Relaxed structures: Mg2GaSi

In Mg2GaSi, every Ga atom was replaced by Al, Zn or Ge. Each began in the structure of Mg2GaSi, and the atoms and the lattice relaxed within its symmetry.

Mg2GaSi (Amm2), relaxed in PBEsol (our DFT code):
{"group": "Amm2", "cell": {"a": 3.898, "b": 4.079, "c": 9.588}, "sites": [["Ga", "2a", 0, 0, 0.2843], ["Mg", "2a", 0, 0, 0.0029], ["Mg", "2b", 0.5, 0, 0.7237], ["Si", "2b", 0.5, 0, 0.4423]]}

Mg2GaSi (Amm2), relaxed in LDA (VASP):
{"group": "Amm2", "cell": {"a": 3.865, "b": 4.037, "c": 9.472}, "sites": [["Ga", "2a", 0, 0, 0.2839], ["Mg", "2a", 0, 0, 0.0027], ["Mg", "2b", 0.5, 0, 0.7244], ["Si", "2b", 0.5, 0, 0.4423]]}

Mg2GaSi (Amm2), relaxed in r2SCAN-L (VASP):
{"group": "Amm2", "cell": {"a": 3.904, "b": 4.088, "c": 9.473}, "sites": [["Ga", "2a", 0, 0, 0.2835], ["Mg", "2a", 0, 0, 0.0007], ["Mg", "2b", 0.5, 0, 0.726], ["Si", "2b", 0.5, 0, 0.443]]}

Mg2AlSi (Amm2), relaxed in PBEsol (our DFT code):
{"group": "Amm2", "cell": {"a": 3.934, "b": 4.112, "c": 9.77}, "sites": [["Al", "2a", 0, 0, 0.2876], ["Mg", "2a", 0, 0, 0.0028], ["Mg", "2b", 0.5, 0, 0.721], ["Si", "2b", 0.5, 0, 0.4419]]}

Mg2AlSi (Amm2), relaxed in LDA (VASP):
{"group": "Amm2", "cell": {"a": 3.909, "b": 4.074, "c": 9.668}, "sites": [["Al", "2a", 0, 0, 0.2869], ["Mg", "2a", 0, 0, 0.0022], ["Mg", "2b", 0.5, 0, 0.7217], ["Si", "2b", 0.5, 0, 0.4423]]}

Mg2AlSi (Amm2), relaxed in r2SCAN-L (VASP):
{"group": "Amm2", "cell": {"a": 3.94, "b": 4.117, "c": 9.623}, "sites": [["Al", "2a", 0, 0, 0.2871], ["Mg", "2a", 0, 0, 0.0003], ["Mg", "2b", 0.5, 0, 0.7237], ["Si", "2b", 0.5, 0, 0.4422]]}

Mg2ZnSi (Amm2), relaxed in LDA (VASP):
{"group": "Amm2", "cell": {"a": 3.936, "b": 3.85, "c": 9.471}, "sites": [["Mg", "2a", 0, 0, 0.9911], ["Mg", "2b", 0.5, 0, 0.2813], ["Si", "2b", 0.5, 0, 0.5652], ["Zn", "2a", 0, 0, 0.7093]]}

Mg2ZnSi (Amm2), relaxed in r2SCAN-L (VASP):
{"group": "Amm2", "cell": {"a": 3.973, "b": 3.909, "c": 9.5}, "sites": [["Mg", "2a", 0, 0, 0.9927], ["Mg", "2b", 0.5, 0, 0.2797], ["Si", "2b", 0.5, 0, 0.5643], ["Zn", "2a", 0, 0, 0.7102]]}

Mg2GeSi (Amm2), unstable to distortion according to a learned potential, relaxed in PBEsol (our DFT code):
{"group": "Amm2", "cell": {"a": 3.713, "b": 4.059, "c": 10.108}, "sites": [["Ge", "2a", 0, 0, 0.283], ["Mg", "2a", 0, 0, 0.0073], ["Mg", "2b", 0.5, 0, 0.7171], ["Si", "2b", 0.5, 0, 0.4458]]}

Mg2GeSi (Amm2), unstable to distortion according to a learned potential, relaxed in LDA (VASP):
{"group": "Amm2", "cell": {"a": 3.686, "b": 4.016, "c": 9.997}, "sites": [["Ge", "2a", 0, 0, 0.2821], ["Mg", "2a", 0, 0, 0.0072], ["Mg", "2b", 0.5, 0, 0.7178], ["Si", "2b", 0.5, 0, 0.4461]]}

Mg2GeSi (Amm2), unstable to distortion according to a learned potential, relaxed in r2SCAN-L (VASP):
{"group": "Amm2", "cell": {"a": 3.702, "b": 4.069, "c": 10.031}, "sites": [["Ge", "2a", 0, 0, 0.2819], ["Mg", "2a", 0, 0, 0.0063], ["Mg", "2b", 0.5, 0, 0.7178], ["Si", "2b", 0.5, 0, 0.4471]]}

Mg2AlSi (Amm2), held on the lattice of Mg2GaSi, relaxed in r2SCAN (our DFT code):
{"group": "Amm2", "cell": {"a": 3.917, "b": 4.109, "c": 9.531}, "sites": [["Al", "2a", 0, 0, 0.2867], ["Mg", "2a", 0, 0, 0], ["Mg", "2b", 0.5, 0, 0.7239], ["Si", "2b", 0.5, 0, 0.4426]]}

Mg2AlSi (Amm2), held on the lattice of Mg2GaSi, relaxed in PBEsol (our DFT code):
{"group": "Amm2", "cell": {"a": 3.898, "b": 4.079, "c": 9.588}, "sites": [["Al", "2a", 0, 0, 0.2863], ["Mg", "2a", 0, 0, 0.0014], ["Mg", "2b", 0.5, 0, 0.7226], ["Si", "2b", 0.5, 0, 0.443]]}

Mg2AlSi (Amm2), held on the lattice of Mg2GaSi, relaxed in LDA (VASP):
{"group": "Amm2", "cell": {"a": 3.865, "b": 4.036, "c": 9.473}, "sites": [["Al", "2a", 0, 0, 0.2855], ["Mg", "2a", 0, 0, 0.0007], ["Mg", "2b", 0.5, 0, 0.7234], ["Si", "2b", 0.5, 0, 0.4435]]}

Mg2AlSi (Amm2), held on the lattice of Mg2GaSi, relaxed in r2SCAN-L (VASP):
{"group": "Amm2", "cell": {"a": 3.904, "b": 4.088, "c": 9.472}, "sites": [["Al", "2a", 0, 0, 0.286], ["Mg", "2a", 0, 0, 0.9992], ["Mg", "2b", 0.5, 0, 0.7249], ["Si", "2b", 0.5, 0, 0.4431]]}
